Relaxed structures: GaAs0.5Sb0.5/In0.0625Al0.9375As on In0.045Ga0.955As(001)

Each layer is strained to the substrate's lattice, and an alloy is one quasirandom cell.

Bulk GaAs0.5Sb0.5, strained in its (001) plane (8 As, 16 Ga and 8 Sb atoms), relaxed in r2SCAN+rVV10:
32
Lattice="8.02 0 0 0 8.02 0 0 0 12.1118" pbc="T T T"
Ga 7.916 3.905 0.752
Ga 8.014 0.09 0.861
Ga 4.13 4.013 0.866
Ga 4.007 0.005 0.972
As 1.967 0.04 2.328
As 6.046 0.028 2.324
Sb 1.977 3.988 2.313
As 6.06 3.976 2.326
Ga 6.109 6.016 3.688
Ga 6.024 1.996 3.786
Ga 1.897 6.124 3.786
Ga 2.004 1.913 3.88
As 4.043 1.959 5.243
As 7.993 1.974 5.247
As 7.98 6.054 5.242
Sb 4.033 6.042 5.256
Ga 8.015 4.014 6.598
Ga 7.931 0.006 6.71
Ga 4.007 3.89 6.702
Ga 4.116 0.103 6.815
Sb 1.98 0.035 8.289
As 6.058 0.048 8.268
Sb 1.967 3.966 8.276
Sb 6.046 3.981 8.271
Ga 6.016 6.131 9.721
Ga 6.113 1.906 9.841
Ga 2.013 6.007 9.842
Ga 1.889 2.003 9.962
Sb 4.039 1.974 11.41
As 7.972 1.962 11.414
Sb 7.984 6.041 11.393
Sb 4.054 6.053 11.406

Bulk In0.0625Al0.9375As, strained in its (001) plane (In0.0625Al0.9375As), relaxed in r2SCAN+rVV10:
{"group": "P-4m2", "cell": {"a": 8.02, "c": 11.42}, "sites": [["Al", "1b", 0.5, 0.5, 0], ["Al", "1c", 0.5, 0.5, 0.5], ["Al", "1d", 0, 0, 0.5], ["Al", "2g", 0, 0.5, 0.4998], ["Al", "2g", 0, 0.5, 0.9999], ["Al", "8l", 0.2516, 0.2522, 0.2521], ["As", "4j", 0, 0.2501, 0.3751], ["As", "4j", 0, 0.2621, 0.8674], ["As", "4k", 0.2499, 0.5, 0.125], ["As", "4k", 0.2514, 0.5, 0.623], ["In", "1a", 0, 0, 0]]}

A superlattice of the two layers (22 Al, 38 As, 24 Ga, 2 In and 10 Sb atoms), relaxed in r2SCAN:
96
Lattice="8.02 0 0 0 8.02 0 0 0 35.3157" pbc="T T T"
Ga 8.015 0.023 0.817
Ga 4.091 4.014 0.833
Ga 7.954 3.986 0.757
Ga 4.012 0 0.859
As 1.985 0.022 2.271
As 6.031 0.013 2.264
Sb 1.986 4.001 2.335
As 6.047 3.993 2.276
Ga 6.024 1.996 3.728
Ga 6.078 6.018 3.662
Ga 2.001 1.893 3.845
Ga 1.91 6.14 3.781
As 4.048 1.953 5.212
As 7.987 1.968 5.213
As 7.969 6.058 5.209
Sb 4.032 6.044 5.265
Ga 8.013 4.013 6.576
Ga 7.932 0.004 6.689
Ga 4.008 3.878 6.693
Ga 4.12 0.111 6.811
Sb 1.977 0.036 8.28
As 6.066 0.05 8.258
Sb 1.963 3.963 8.269
Sb 6.049 3.98 8.267
Ga 6.02 6.137 9.719
Ga 6.118 1.9 9.84
Ga 2.012 6.008 9.842
Ga 1.883 2 9.964
As 7.969 1.949 11.427
Sb 4.04 1.958 11.41
Sb 7.983 6.043 11.407
Sb 4.057 6.07 11.41
Ga 7.907 3.897 12.873
Ga 8.018 0.086 13.013
Ga 4.146 4.011 12.954
Ga 4.004 0.008 13.121
Sb 1.998 3.98 14.388
As 6.045 3.969 14.45
As 1.967 0.044 14.5
As 6.047 0.03 14.49
Ga 6.098 5.998 15.837
Ga 1.905 6.076 15.9
Ga 2.028 1.961 16.022
Ga 6.008 2.012 15.954
As 8.011 2.087 17.368
As 7.997 5.929 17.358
Sb 4.02 6.025 17.404
As 4.033 1.989 17.458
Al 8.019 4.005 18.873
In 7.998 8.018 18.901
Al 4.029 0.083 18.985
Al 4.01 3.921 18.957
As 2.077 0.013 20.444
As 1.983 3.995 20.352
As 6.036 3.996 20.356
As 5.939 0.014 20.482
Al 1.996 2.022 21.831
Al 6.022 2.032 21.845
Al 2.017 5.998 21.803
Al 6.003 5.99 21.816
As 4.006 2.02 23.247
As 0.003 6.012 23.227
As 4.006 6.002 23.243
As 0.003 2.01 23.264
Al 4.009 0 24.66
Al 0.002 4.019 24.674
Al 4.007 4.012 24.663
Al 0 8.013 24.672
As 2.018 4.014 26.079
As 6.001 4.014 26.079
As 2.008 8.019 26.098
As 6.011 8.019 26.098
Al 2.022 2.021 27.508
Al 5.998 2.019 27.511
Al 2.022 6.002 27.511
Al 5.997 6.004 27.514
As 0.002 2.105 28.883
As 0.002 5.919 28.884
As 4.007 2.007 28.967
As 4.007 6.015 28.965
In 0.012 0.003 30.406
Al 0 4.012 30.406
Al 4.01 4.014 30.402
Al 4.002 8.018 30.394
As 2.008 4.015 31.842
As 6.011 4.015 31.838
As 2.112 8.018 31.936
As 5.912 8.018 31.898
Al 2.034 2.028 33.299
Al 5.985 2.008 33.271
Al 2.022 5.995 33.314
Al 5.999 6.015 33.286
As 4.024 2.013 34.739
As 8.006 1.991 34.655
As 4.025 6.011 34.739
As 8.007 6.028 34.698
